Relaxed surfaces of BeGePAs (Cc)

Miller indices refer to the conventional cell with roughly a = 7.5 Å, b = 7.5 Å, c = 6.5 Å, beta = 125.2°. A slab's termination, or an adsorbate's site, needn't be the most stable one. Unless it was free, the lattice is the bulk crystal's, which may come from another functional.

A (010) slab (6 As, 6 Be, 6 Ge and 6 P atoms), relaxed in r2SCAN:
24
Lattice="6.4906 0 0 -2.1799 6.1194 0 0 0 23.4728" pbc="T T F"
As 2.15 5.451 6.837
P -0.113 2.22 6.894
Ge 1.832 3.14 7.423
Be 6.333 0.19 7.506
Be -0.954 3.054 8.772
P -1.092 5.224 8.838
Ge 1.096 6.052 8.943
As 3.406 2.347 9.028
As 0.111 2.334 10.666
Ge -2.145 6.028 10.78
Be 2.243 3.07 10.881
P 2.144 5.24 10.888
Be 3.333 0.01 12.592
P 3.234 2.18 12.585
Ge -1.056 2.968 12.693
As -0.979 5.394 12.807
As 2.316 5.407 14.445
Ge 2.186 2.992 14.53
P -0.002 2.164 14.635
Be -2.044 6.113 14.701
Be 5.243 3.25 15.967
Ge 2.922 0.08 16.05
As 3.24 2.391 16.636
P -1.203 5.28 16.579

A (010) slab with CO added as an adsorbate (6 As, 6 Be, 1 C, 6 Ge, 1 O and 6 P atoms), relaxed in r2SCAN with the first 12 atoms held:
26
Lattice="6.4906 0 0 -2.1799 6.1194 0 0 0 23.4728" pbc="T T F"
P -0.113 2.22 5.644
As 2.15 5.451 5.587
Ge 1.832 3.14 6.173
Be 6.333 0.19 6.256
Be -0.954 3.054 7.522
P -1.092 5.224 7.588
Ge 1.096 6.052 7.693
As 3.406 2.347 7.778
As 0.111 2.334 9.416
Ge -2.145 6.028 9.53
Be 2.243 3.07 9.631
P 2.144 5.24 9.638
Be 3.331 0.01 11.346
P 3.243 2.178 11.331
Ge -1.05 2.97 11.444
As -0.979 5.391 11.555
As 2.31 5.405 13.209
Ge 2.19 2.988 13.266
Be 0.136 0.001 13.429
P -0.001 2.166 13.369
Ge 2.906 0.056 14.826
Be -1.1 3.115 14.964
P -1.229 5.274 15.314
As 3.194 2.375 15.389
C -0.465 2.59 16.502
O -0.191 2.341 17.57

A (010) slab with CO added as an adsorbate (6 As, 6 Be, 1 C, 6 Ge, 1 O and 6 P atoms), relaxed in r2SCAN with the first 12 atoms held:
26
Lattice="6.4906 0 0 -2.1799 6.1194 0 0 0 23.4728" pbc="T T F"
P -0.113 2.22 5.644
As 2.15 5.451 5.587
Ge 1.832 3.14 6.173
Be 6.333 0.19 6.256
Be -0.954 3.054 7.522
P -1.092 5.224 7.588
Ge 1.096 6.052 7.693
As 3.406 2.347 7.778
As 0.111 2.334 9.416
Ge -2.145 6.028 9.53
Be 2.243 3.07 9.631
P 2.144 5.24 9.638
P 3.238 2.181 11.343
Be 3.349 0.009 11.364
Ge 5.433 2.962 11.439
As -0.955 5.387 11.533
As 2.206 5.429 13.228
Be 0.001 0.011 13.273
Ge 2.272 3.011 13.321
P 0.05 2.166 13.373
Be 5.201 3.076 14.735
P -0.879 5.223 14.933
As 3.257 2.349 15.43
Ge 1.464 5.99 15.54
C -1.585 5.456 16.456
O -1.945 5.636 17.529

A (010) slab with CO added as an adsorbate (6 As, 6 Be, 1 C, 6 Ge, 1 O and 6 P atoms), relaxed in r2SCAN with the first 12 atoms held:
26
Lattice="6.4906 0 0 -2.1799 6.1194 0 0 0 23.4728" pbc="T T F"
P -0.113 2.22 5.644
As 2.15 5.451 5.587
Ge 1.832 3.14 6.173
Be 6.333 0.19 6.256
Be -0.954 3.054 7.522
P -1.092 5.224 7.588
Ge 1.096 6.052 7.693
As 3.406 2.347 7.778
As 0.111 2.334 9.416
Ge -2.145 6.028 9.53
Be 2.243 3.07 9.631
P 2.144 5.24 9.638
Be 3.332 0.003 11.345
P 3.242 2.182 11.339
Ge -1.048 2.97 11.448
As -0.983 5.395 11.565
As 2.313 5.412 13.153
Ge 2.196 2.998 13.279
P 0.01 2.16 13.394
Be -2.057 6.094 13.464
Be 5.275 3.272 14.725
Ge 3.016 0.041 14.899
P -1.212 5.29 15.32
As 3.269 2.426 15.382
C 1.849 5.548 16.696
O 2.075 5.407 17.792

A (010) slab with CO added as an adsorbate (6 As, 6 Be, 1 C, 6 Ge, 1 O and 6 P atoms), relaxed in r2SCAN with the first 12 atoms held:
26
Lattice="6.4906 0 0 -2.1799 6.1194 0 0 0 23.4728" pbc="T T F"
P -0.113 2.22 5.644
As 2.15 5.451 5.587
Ge 1.832 3.14 6.173
Be 6.333 0.19 6.256
Be -0.954 3.054 7.522
P -1.092 5.224 7.588
Ge 1.096 6.052 7.693
As 3.406 2.347 7.778
As 0.111 2.334 9.416
Ge -2.145 6.028 9.53
Be 2.243 3.07 9.631
P 2.144 5.24 9.638
P 3.241 2.17 11.344
Ge 5.421 2.977 11.415
Be 1.178 6.115 11.375
As -0.952 5.385 11.538
Be 6.483 0.014 13.242
P 0.061 2.178 13.278
Ge 2.302 2.978 13.34
As 2.192 5.405 13.26
Be 5.373 2.24 15.031
P -1.077 5.176 15.119
As 3.239 2.289 15.475
Ge 1.296 5.915 15.544
C 0.392 0.377 15.725
O -0.23 1.342 16.116
